Relaxed structures from a DFT study of a Si dangling bond (backed by two Si and one O) near the interface of Al2O3 on Si(001)

They can include metastable forms and reference structures, such as a clean host or a free molecule. Learned potentials proposed many of the starting structures, and made any amorphous part.

A reaction's end (Al54H5O94Si104, net moment 1 μB), relaxed in r2SCAN:
257
Lattice="10.8885 0 0 0 10.8885 0 0.0498 0.3116 31.9149" pbc="T T T"
O 4.023 7.116 0.103
H 4.285 1.129 0.227
Si 5.362 0.111 0.421
Si 8.324 2.572 0.531
Si 2.596 3.316 0.546
Si 0.181 5.341 0.505
Si 5.105 5.953 0.518
Si 7.987 8.553 0.588
Si 10.674 0.428 0.657
Si 3.016 8.267 0.71
Si 6.837 1.345 1.846
Si 1.482 1.583 1.806
Si 9.544 4.16 1.844
Si 1.355 6.978 1.796
Si 6.818 6.97 1.814
Si 9.514 9.698 1.895
Si 4.111 4.364 1.967
Si 4.273 9.669 2.025
Si 2.809 0.183 3.205
Si 0.041 2.853 3.239
Si 5.511 2.858 3.158
Si 8.2 5.58 3.158
Si 0.045 8.327 3.196
Si 8.183 0.124 3.322
Si 2.691 5.669 3.287
Si 5.567 8.283 3.341
Si 4.137 1.548 4.58
Si 9.58 1.503 4.62
Si 1.374 4.246 4.613
Si 6.851 4.227 4.551
Si 4.115 6.97 4.637
Si 9.55 6.96 4.554
Si 1.414 9.704 4.555
Si 6.876 9.648 4.704
Si 8.21 2.889 5.948
Si 5.485 5.576 5.942
Si 0.056 0.141 5.954
Si 5.478 0.17 5.973
Si 2.76 2.886 5.953
Si 0.018 5.612 5.955
Si 8.241 8.288 6.008
Si 2.761 8.352 5.958
Si 1.404 1.51 7.322
Si 6.856 1.525 7.33
Si 4.127 4.236 7.313
Si 9.559 4.247 7.327
Si 6.841 6.931 7.332
Si 1.403 6.974 7.315
Si 4.115 9.692 7.337
Si 9.602 9.676 7.333
Si 2.751 0.149 8.699
Si 8.23 0.151 8.682
Si 0.032 2.87 8.682
Si 5.482 2.89 8.679
Si 2.775 5.603 8.67
Si 8.206 5.592 8.703
Si 0.06 8.33 8.695
Si 5.484 8.316 8.684
Si 4.123 1.518 10.024
Si 1.403 4.24 10.024
Si 9.569 6.986 10.04
Si 6.867 9.675 10.038
Si 9.568 1.511 10.081
Si 6.847 4.232 10.061
Si 4.134 6.947 10.062
Si 1.395 9.68 10.086
Si 5.519 0.184 11.362
Si 2.748 2.856 11.378
Si 8.175 2.86 11.438
Si 0.043 5.62 11.367
Si 5.534 5.615 11.437
Si 2.761 8.299 11.419
Si 8.214 8.324 11.433
Si 0.028 0.143 11.469
Si 4.162 4.181 12.694
Si 9.539 4.295 12.709
Si 4.182 9.692 12.674
Si 1.405 1.524 12.803
Si 6.828 1.487 12.839
Si 1.38 6.937 12.783
Si 6.904 6.969 12.852
Si 9.521 9.684 12.853
Si 2.821 5.522 14.011
Si 10.842 2.943 14.058
Si 5.529 8.425 14.104
Si 2.853 10.997 14.063
Si 5.447 2.865 14.173
Si 8.271 5.573 14.232
Si 10.878 8.279 14.172
Si 8.147 0.149 14.28
Si 4.15 6.975 15.264
Si 1.441 4.192 15.37
Si 1.437 9.679 15.374
Si 9.496 1.661 15.526
Si 6.826 4.197 15.546
Si 4.096 1.475 15.568
Si 9.596 6.944 15.691
Si 6.763 9.685 15.726
Si 0.455 0.606 16.424
Si 2.155 2.286 16.584
Si 2.675 8.142 16.623
Si 5.684 5.906 16.655
Si 0.519 5.809 16.764
Si 7.971 8.102 17.038
Si 5.585 0.433 17.11
Si 7.952 2.727 17.057
O 1.573 7.022 17.162
O 6.848 6.907 17.298
O 6.961 1.382 17.523
H 4.888 5.364 17.773
O 3.601 8.717 17.803
H 0.137 0.314 17.851
O 2.195 2.358 18.247
O 0.436 5.041 18.209
O 8.521 8.754 18.404
O 8.289 3.348 18.486
O 5.181 0.38 18.747
Al 1.615 0.858 19.3
Al 1.055 3.632 19.262
O 1.507 10.034 19.285
Al 7.022 0.885 19.426
Al 3.742 8.267 19.464
O 8.783 0.61 19.616
O 2.497 4.67 19.615
O 5.443 7.618 19.612
O 0.34 2.053 19.69
O 5.414 4.702 19.837
Al 1.164 6.053 19.765
O 7.925 5.612 19.875
Al 8.651 9.632 19.945
O 2.256 7.477 20.008
Al 6.262 6.155 20.053
O 10.697 7.215 20.102
Al 7.638 3.774 20.163
O 6.582 2.296 20.33
O 6.909 10.158 20.32
Al 4.432 0.209 20.439
Al 0.867 8.788 20.363
O 2.887 1.055 20.533
Al 9.835 1.596 20.645
Al 3.906 4.43 20.594
O 0.26 4.689 20.576
Al 9.134 6.623 20.718
O 4.285 9.399 20.715
O 10.18 9.635 20.814
Al 6.029 8.712 20.988
O 8.092 8.105 21.098
O 9.076 3.127 21.179
O 4.138 3.037 21.651
O 6.113 6.618 21.804
O 5.237 0.729 21.939
O 3.413 5.502 22.019
O 10.63 0.932 22.058
Al 2.803 1.925 22.078
Al 5.855 2.498 22.087
O 6.932 4.055 22.067
O 1.394 9.224 22.12
Al 10.458 4.428 22.163
O 9.095 5.683 22.248
O 1.513 3.136 22.371
Al 10.654 10.036 22.528
Al 4.661 6.462 22.776
O 6.226 9.141 22.754
O 7.377 1.669 22.921
Al 8.222 8.443 22.9
Al 6.675 10.934 22.932
Al 8.335 3.118 22.986
Al 2.183 4.649 22.996
O 0.73 5.61 23.069
Al 7.229 5.572 23.114
O 10.012 8.305 23.189
O 3.994 7.963 23.281
O 8.363 10.217 23.261
O 2.184 0.923 23.369
Al 2.443 8.777 23.42
Al 0.426 1.802 23.545
O 10.077 3.165 23.469
O 5.304 2.718 24
O 5.492 5.558 24.008
Al 10.916 6.992 23.969
O 7.665 7.148 23.966
O 7.961 4.345 24.319
Al 4.995 9.18 24.291
O 10.759 10.828 24.26
O 3.003 4.094 24.426
O 5.744 10.832 24.524
O 1.478 7.85 24.583
Al 4.754 4.193 24.735
O 3.222 9.775 24.725
Al 9.144 10.483 24.847
Al 2.159 0.452 25.121
Al 5.066 1.416 25.126
O 1.042 2.056 25.342
O 10.261 6.167 25.378
Al 8.885 5.067 25.595
Al 7.419 7.677 25.657
O 5.732 8.292 25.658
O 8.579 9.041 25.706
O 3.442 1.586 25.766
Al 2.317 3.178 25.897
O 8.559 0.599 26.197
Al 2.021 8.423 26.209
O 7.716 6.084 26.439
O 1.455 10.205 26.448
O 4.459 4.314 26.512
O 1.836 4.911 26.499
O 5.852 1.987 26.613
O 9.883 4.228 26.818
O 3.49 7.418 26.75
Al 0.288 5.715 26.951
Al 3.345 5.684 27.075
Al 7.349 1.352 27.188
O 0.849 7.489 27.202
Al 5.183 8.088 27.412
Al 8.258 9.746 27.374
Al 4.702 2.834 27.732
O 7.298 8.279 27.691
Al 0.426 10.853 27.745
O 2.754 2.911 27.873
Al 9.674 2.962 27.966
O 9.969 9.694 27.969
O 7.954 2.663 28.137
Al 7.631 6.577 28.16
O 7.08 10.874 28.242
O 10.564 1.48 28.326
O 5.685 6.542 28.262
O 4.702 9.403 28.384
O 9.497 6.816 28.457
Al 10.671 8.099 28.477
O 0.561 5.15 28.726
O 4.442 1.312 28.864
O 3.313 5.331 28.86
O 5.609 3.777 28.975
O 1.791 10.931 28.957
Al 2.705 1.538 29.072
Al 1.965 4.173 29.111
Al 5.486 10.708 29.15
O 7.96 5.242 29.31
Al 5.007 5.413 29.405
Al 7.311 3.641 29.507
Al 9.822 5.375 29.6
O 9.829 3.484 29.676
O 0.58 8.514 29.902
O 1.517 2.609 29.969
Al 10.742 2.008 30.16
Al 1.367 9.91 30.373
O 5.836 10.744 30.876
O 0.283 0.349 31.004
O 3.546 3.381 31.049
O 5.531 5.572 31.032
O 7.469 3.142 31.145
O 10.233 6.036 31.148
H 8.466 8.498 31.125
H 4.501 3.422 31.193
O 2.6 9.645 31.507
O 9.73 1.956 31.869
O 1.475 4.649 31.891

A reaction's end (Al54H5O94Si104, net moment 1 μB), relaxed in HSE06:
257
Lattice="10.8885 0 0 0 10.8885 0 0.0498 0.3116 31.9149" pbc="T T T"
O 9.7 1.719 0.002
O 1.32 4.32 0.142
O 3.953 7.126 0.128
Si 5.048 5.96 0.517
Si 6.04 10.418 0.535
Si 8.33 2.608 0.556
Si 0.109 5.366 0.567
Si 10.643 0.484 0.691
Si 2.444 3.237 0.68
Si 7.735 8.749 0.68
Si 2.962 8.259 0.773
Si 6.842 1.36 1.861
Si 9.48 4.198 1.911
Si 4.059 4.347 1.936
Si 1.306 6.985 1.857
Si 6.739 6.991 1.862
Si 9.463 9.734 1.915
Si 1.374 1.588 1.975
Si 4.28 9.698 2.006
Si 5.463 2.861 3.143
Si 2.802 0.191 3.233
Si 8.134 5.618 3.196
Si 10.878 8.355 3.216
Si 10.836 2.886 3.337
Si 2.668 5.66 3.303
Si 8.169 0.162 3.373
Si 5.498 8.292 3.392
Si 4.116 1.565 4.603
Si 6.795 4.233 4.559
Si 1.343 4.265 4.647
Si 9.508 6.984 4.581
Si 1.388 9.71 4.568
Si 9.521 1.531 4.706
Si 4.055 6.974 4.676
Si 6.839 9.667 4.723
Si 0.039 0.158 5.977
Si 5.451 0.188 5.997
Si 2.732 2.899 5.973
Si 8.145 2.917 5.994
Si 5.444 5.585 5.959
Si 10.875 5.638 5.977
Si 8.205 8.31 6.031
Si 2.712 8.361 5.99
Si 1.383 1.524 7.344
Si 4.095 4.248 7.334
Si 9.526 4.268 7.345
Si 6.81 6.941 7.344
Si 1.364 6.989 7.347
Si 9.578 9.693 7.349
Si 6.813 1.542 7.367
Si 4.082 9.706 7.35
Si 2.728 0.163 8.716
Si 8.209 0.17 8.695
Si 5.446 2.908 8.707
Si 10.893 2.887 8.691
Si 2.746 5.616 8.687
Si 8.18 5.612 8.718
Si 0.028 8.349 8.718
Si 5.456 8.329 8.691
Si 4.096 1.529 10.043
Si 1.379 4.251 10.035
Si 6.846 9.685 10.041
Si 9.55 1.526 10.091
Si 6.825 4.248 10.072
Si 4.112 6.96 10.07
Si 9.543 7.001 10.055
Si 1.373 9.695 10.099
Si 5.505 0.197 11.365
Si 2.723 2.868 11.389
Si 8.158 2.877 11.441
Si 0.025 5.634 11.371
Si 5.516 5.632 11.443
Si 2.743 8.313 11.424
Si 8.193 8.339 11.44
Si 10.9 0.16 11.478
Si 4.147 4.193 12.693
Si 9.526 4.307 12.707
Si 4.171 9.703 12.673
Si 1.39 1.535 12.814
Si 6.816 1.5 12.837
Si 1.367 6.949 12.783
Si 6.889 6.981 12.856
Si 9.508 9.697 12.852
Si 2.809 5.535 14.007
Si 10.829 2.958 14.056
Si 5.517 8.438 14.102
Si 2.849 11.009 14.061
Si 5.439 2.881 14.166
Si 8.264 5.587 14.226
Si 10.869 8.292 14.167
Si 8.139 0.163 14.27
Si 4.146 6.979 15.259
Si 1.431 4.203 15.36
Si 1.438 9.684 15.364
Si 9.492 1.669 15.514
Si 6.826 4.207 15.536
Si 4.098 1.488 15.558
Si 9.594 6.953 15.682
Si 6.763 9.697 15.711
Si 0.46 0.619 16.399
Si 2.152 2.296 16.561
Si 5.691 5.918 16.645
Si 2.672 8.144 16.615
Si 0.516 5.816 16.76
Si 7.957 2.736 17.041
Si 7.975 8.116 17.019
Si 5.601 0.448 17.09
O 1.563 7.032 17.143
O 6.85 6.928 17.273
O 6.975 1.39 17.504
H 0.147 0.33 17.827
H 4.913 5.373 17.772
O 3.597 8.709 17.797
O 2.184 2.364 18.223
O 0.447 5.05 18.206
O 8.526 8.768 18.382
O 8.3 3.35 18.468
O 5.206 0.386 18.724
Al 1.62 0.859 19.284
Al 1.067 3.632 19.251
O 1.494 10.039 19.279
Al 7.04 0.89 19.407
Al 3.744 8.262 19.455
O 8.797 0.608 19.608
O 2.503 4.672 19.612
O 5.441 7.606 19.624
O 0.353 2.055 19.683
O 5.407 4.708 19.829
Al 1.17 6.048 19.759
O 7.93 5.606 19.865
Al 8.661 9.631 19.929
O 2.256 7.477 19.998
Al 7.662 3.77 20.148
Al 6.269 6.146 20.061
O 10.703 7.206 20.095
O 6.6 2.3 20.308
O 6.924 10.163 20.303
Al 4.452 0.218 20.407
Al 0.87 8.784 20.352
O 2.905 1.055 20.502
Al 9.851 1.592 20.635
Al 3.907 4.428 20.592
O 0.278 4.678 20.573
Al 9.139 6.619 20.706
O 4.298 9.411 20.682
O 10.182 9.623 20.808
Al 6.035 8.725 20.963
O 8.096 8.099 21.078
O 9.089 3.121 21.165
O 4.148 3.026 21.626
O 6.132 6.596 21.806
O 5.255 0.73 21.908
O 10.649 0.924 22.04
O 3.427 5.485 22.031
Al 2.823 1.907 22.058
Al 5.87 2.5 22.06
O 6.952 4.05 22.051
O 1.398 9.205 22.11
Al 10.466 4.427 22.154
O 9.108 5.68 22.232
O 1.546 3.119 22.386
Al 10.666 10.031 22.514
O 6.234 9.137 22.725
Al 4.678 6.456 22.769
O 7.385 1.666 22.906
Al 8.234 8.435 22.878
Al 6.69 10.928 22.895
Al 8.35 3.114 22.965
Al 2.192 4.636 23.005
O 0.741 5.601 23.06
Al 7.243 5.567 23.1
O 10.021 8.298 23.181
O 8.371 10.208 23.238
O 2.201 0.892 23.338
O 4.007 7.961 23.255
O 10.096 3.151 23.446
Al 2.454 8.769 23.405
Al 0.454 1.786 23.528
O 7.677 7.147 23.95
O 5.305 2.735 23.951
O 5.506 5.558 24.004
Al 0.044 6.989 23.953
O 10.766 10.824 24.236
O 7.989 4.346 24.299
Al 5.009 9.177 24.264
O 2.992 4.138 24.471
O 5.762 10.825 24.484
O 1.495 7.843 24.573
Al 4.76 4.194 24.714
O 3.24 9.759 24.706
Al 9.157 10.473 24.821
Al 2.206 0.443 25.095
Al 5.128 1.428 25.076
O 1.092 2.03 25.323
O 10.302 6.144 25.365
Al 8.906 5.062 25.58
Al 7.429 7.68 25.638
O 5.74 8.295 25.638
O 3.504 1.576 25.696
O 8.602 9.031 25.681
Al 2.379 3.116 25.909
O 8.579 0.582 26.176
Al 2.032 8.43 26.197
O 7.751 6.094 26.419
O 1.499 10.218 26.441
O 5.935 2.021 26.536
O 4.502 4.31 26.49
O 1.87 4.837 26.661
O 3.5 7.417 26.743
O 9.887 4.226 26.813
Al 0.291 5.731 26.948
Al 3.43 5.684 27.076
Al 7.394 1.361 27.171
O 0.846 7.504 27.186
Al 8.295 9.748 27.336
Al 5.22 8.085 27.402
Al 4.75 2.81 27.683
O 7.3 8.282 27.651
Al 0.48 10.908 27.735
O 2.823 2.821 27.827
O 10.007 9.739 27.929
Al 9.684 2.994 28.002
Al 7.644 6.579 28.14
O 7.979 2.643 28.172
O 5.689 6.518 28.225
O 7.132 10.869 28.216
O 10.635 1.547 28.332
O 4.763 9.362 28.432
O 9.469 6.876 28.489
Al 10.668 8.132 28.457
O 4.55 1.29 28.71
O 0.52 5.22 28.71
Al 1.935 4.179 28.794
O 3.342 5.29 28.846
O 5.619 3.763 28.965
O 1.795 10.96 28.982
Al 5.549 10.718 29.081
Al 2.837 1.51 29.244
O 7.97 5.234 29.279
Al 5.027 5.394 29.398
Al 7.311 3.639 29.523
Al 9.82 5.42 29.622
O 9.87 3.523 29.695
O 1.632 2.773 29.926
O 0.53 8.55 29.903
Al 10.87 2.113 30.163
Al 1.297 9.947 30.373
O 5.733 10.952 30.855
O 0.329 0.458 31.039
H 4.385 0.874 30.972
O 3.408 1.087 31.011
O 5.507 5.64 31.018
O 7.5 3.185 31.164
O 10.194 6.057 31.188
H 8.202 8.694 31.211
H 3.048 11.15 31.433
O 2.471 9.648 31.589

A reaction's end (Al54H5O94Si104, net moment 1 μB), relaxed in HSE06:
257
Lattice="10.8885 0 0 0 10.8885 0 0.0498 0.3116 31.9149" pbc="T T T"
O 1.419 4.321 0.043
O 4.01 7.112 0.131
H 4.29 1.109 0.263
Si 5.37 0.095 0.439
Si 8.33 2.575 0.541
Si 0.178 5.331 0.529
Si 5.096 5.954 0.531
Si 2.595 3.308 0.591
Si 7.961 8.582 0.632
Si 10.678 0.449 0.666
Si 3.003 8.259 0.734
Si 1.478 1.584 1.844
Si 1.349 6.971 1.821
Si 6.806 6.972 1.837
Si 6.842 1.342 1.855
Si 9.536 4.162 1.866
Si 9.519 9.714 1.914
Si 4.113 4.369 1.994
Si 4.27 9.662 2.041
Si 2.812 0.181 3.224
Si 5.517 2.859 3.171
Si 8.194 5.585 3.175
Si 0.044 8.333 3.212
Si 8.186 0.133 3.339
Si 0.037 2.859 3.263
Si 2.692 5.674 3.31
Si 5.562 8.282 3.363
Si 9.578 1.511 4.64
Si 4.141 1.552 4.593
Si 6.851 4.229 4.566
Si 1.374 4.25 4.631
Si 9.548 6.966 4.566
Si 1.416 9.705 4.571
Si 4.112 6.974 4.659
Si 6.876 9.653 4.715
Si 0.058 0.146 5.965
Si 5.481 0.175 5.984
Si 2.763 2.889 5.964
Si 8.211 2.896 5.965
Si 0.019 5.62 5.966
Si 5.486 5.578 5.954
Si 8.241 8.293 6.018
Si 2.761 8.357 5.975
Si 1.408 1.514 7.33
Si 6.858 1.53 7.34
Si 4.129 4.239 7.323
Si 9.562 4.253 7.337
Si 6.843 6.935 7.34
Si 1.404 6.979 7.326
Si 4.118 9.699 7.347
Si 9.604 9.681 7.341
Si 2.754 0.155 8.706
Si 8.235 0.157 8.687
Si 0.036 2.876 8.687
Si 5.484 2.895 8.687
Si 2.779 5.607 8.676
Si 8.21 5.599 8.709
Si 0.062 8.336 8.702
Si 5.487 8.321 8.689
Si 4.127 1.523 10.029
Si 1.408 4.244 10.027
Si 9.573 6.992 10.044
Si 6.872 9.679 10.039
Si 9.574 1.517 10.084
Si 6.851 4.238 10.063
Si 4.138 6.953 10.065
Si 1.399 9.686 10.09
Si 5.526 0.19 11.36
Si 2.752 2.861 11.381
Si 8.18 2.868 11.436
Si 0.051 5.625 11.364
Si 5.539 5.623 11.437
Si 2.766 8.305 11.419
Si 8.22 8.33 11.433
Si 0.034 0.15 11.47
Si 4.167 4.188 12.691
Si 9.546 4.301 12.701
Si 4.19 9.698 12.67
Si 1.41 1.53 12.805
Si 6.833 1.495 12.834
Si 1.387 6.942 12.78
Si 6.911 6.975 12.849
Si 9.528 9.691 12.848
Si 2.827 5.529 14.007
Si 10.846 2.95 14.052
Si 5.536 8.431 14.098
Si 2.865 11.005 14.057
Si 5.455 2.876 14.165
Si 8.283 5.581 14.222
Si 10.885 8.285 14.163
Si 8.155 0.157 14.268
Si 4.162 6.976 15.259
Si 1.442 4.199 15.359
Si 1.452 9.68 15.358
Si 9.503 1.665 15.515
Si 6.841 4.204 15.533
Si 4.105 1.487 15.559
Si 9.604 6.952 15.681
Si 6.774 9.695 15.712
Si 0.471 0.612 16.397
Si 2.157 2.293 16.566
Si 5.706 5.913 16.645
Si 2.683 8.141 16.612
Si 0.524 5.814 16.757
Si 7.96 2.732 17.046
Si 7.983 8.115 17.023
Si 5.602 0.445 17.092
O 1.574 7.028 17.135
O 6.859 6.927 17.275
O 6.975 1.387 17.507
H 0.159 0.32 17.824
H 4.931 5.361 17.772
O 3.594 8.709 17.803
O 2.173 2.364 18.228
O 0.448 5.054 18.206
O 8.528 8.766 18.389
O 8.289 3.348 18.476
O 5.198 0.39 18.725
Al 1.611 0.861 19.293
Al 1.053 3.632 19.258
O 1.484 10.041 19.294
Al 7.029 0.89 19.413
Al 3.729 8.264 19.463
O 8.785 0.607 19.615
O 2.487 4.666 19.631
O 5.425 7.603 19.638
O 0.341 2.054 19.691
O 5.394 4.705 19.839
Al 1.153 6.049 19.768
O 7.913 5.605 19.877
Al 8.647 9.63 19.936
O 2.24 7.479 20.003
Al 6.252 6.144 20.079
O 10.687 7.208 20.107
Al 7.644 3.768 20.155
O 6.582 2.298 20.317
O 6.909 10.161 20.301
Al 4.443 0.223 20.413
Al 0.854 8.786 20.364
O 2.897 1.064 20.511
Al 9.836 1.592 20.642
Al 3.896 4.427 20.606
O 0.25 4.681 20.571
Al 9.122 6.62 20.717
O 4.284 9.416 20.686
O 10.165 9.624 20.82
Al 6.02 8.73 20.971
O 8.076 8.101 21.09
O 9.071 3.12 21.171
O 4.136 3.032 21.656
O 6.116 6.592 21.822
O 5.239 0.729 21.921
O 3.41 5.496 22.032
O 10.624 0.923 22.054
Al 2.805 1.911 22.069
Al 5.857 2.494 22.077
O 6.933 4.046 22.065
O 1.379 9.208 22.123
Al 10.448 4.428 22.156
O 9.089 5.68 22.244
O 1.52 3.122 22.376
Al 10.645 10.029 22.529
O 6.213 9.139 22.738
Al 4.661 6.456 22.785
O 7.37 1.664 22.915
Al 8.209 8.436 22.893
Al 6.665 10.93 22.924
Al 8.331 3.114 22.975
Al 2.177 4.637 22.998
O 0.725 5.6 23.063
Al 7.223 5.565 23.113
O 9.999 8.299 23.191
O 3.987 7.961 23.272
O 8.346 10.207 23.262
O 2.177 0.904 23.352
Al 2.43 8.765 23.418
Al 0.429 1.797 23.529
O 10.075 3.158 23.45
O 5.301 2.713 23.998
O 5.487 5.551 24.017
Al 10.908 6.984 23.959
O 7.655 7.144 23.965
O 7.966 4.343 24.312
Al 4.982 9.174 24.285
O 10.745 10.821 24.255
O 2.996 4.102 24.436
O 5.723 10.825 24.506
O 1.47 7.837 24.579
Al 4.75 4.184 24.732
O 3.204 9.758 24.724
Al 9.133 10.467 24.844
Al 2.147 0.443 25.108
Al 5.064 1.411 25.119
O 1.047 2.049 25.322
O 10.267 6.149 25.369
Al 8.882 5.065 25.591
O 3.438 1.573 25.74
Al 7.407 7.675 25.655
O 5.719 8.291 25.653
O 8.572 9.028 25.703
Al 2.328 3.155 25.886
O 8.534 0.573 26.198
Al 2.013 8.419 26.203
O 7.722 6.087 26.438
O 4.469 4.307 26.507
O 1.845 4.885 26.537
O 1.452 10.204 26.452
O 5.848 1.972 26.61
O 9.875 4.221 26.812
O 3.482 7.413 26.754
Al 0.288 5.71 26.936
Al 3.366 5.678 27.072
Al 7.342 1.341 27.196
O 0.833 7.484 27.191
Al 5.187 8.088 27.417
Al 8.249 9.744 27.363
Al 4.714 2.832 27.733
O 7.279 8.275 27.675
O 2.768 2.889 27.842
Al 0.427 10.849 27.756
Al 9.668 2.964 27.97
O 9.96 9.699 27.954
O 7.952 2.652 28.141
Al 7.626 6.578 28.158
O 7.077 10.865 28.25
O 10.567 1.486 28.326
O 5.678 6.535 28.263
O 4.708 9.397 28.394
O 9.473 6.841 28.487
Al 10.662 8.106 28.467
O 0.537 5.166 28.708
O 4.446 1.313 28.867
O 3.317 5.307 28.852
O 5.617 3.773 28.977
Al 1.944 4.173 29.008
O 1.794 10.948 28.966
Al 2.714 1.548 29.07
Al 5.486 10.703 29.161
O 7.96 5.238 29.302
Al 5.007 5.403 29.413
Al 7.32 3.637 29.514
Al 9.817 5.387 29.605
O 9.828 3.487 29.672
O 1.526 2.645 29.928
O 0.577 8.551 29.874
Al 10.76 2.026 30.157
Al 1.371 9.926 30.382
O 5.831 10.742 30.887
O 0.306 0.381 31.017
O 5.516 5.582 31.04
O 3.549 3.33 31.118
O 7.482 3.153 31.155
O 10.25 6.019 31.157
H 8.432 8.537 31.167
H 4.497 3.37 31.278
O 2.576 9.63 31.534
O 9.741 1.973 31.879
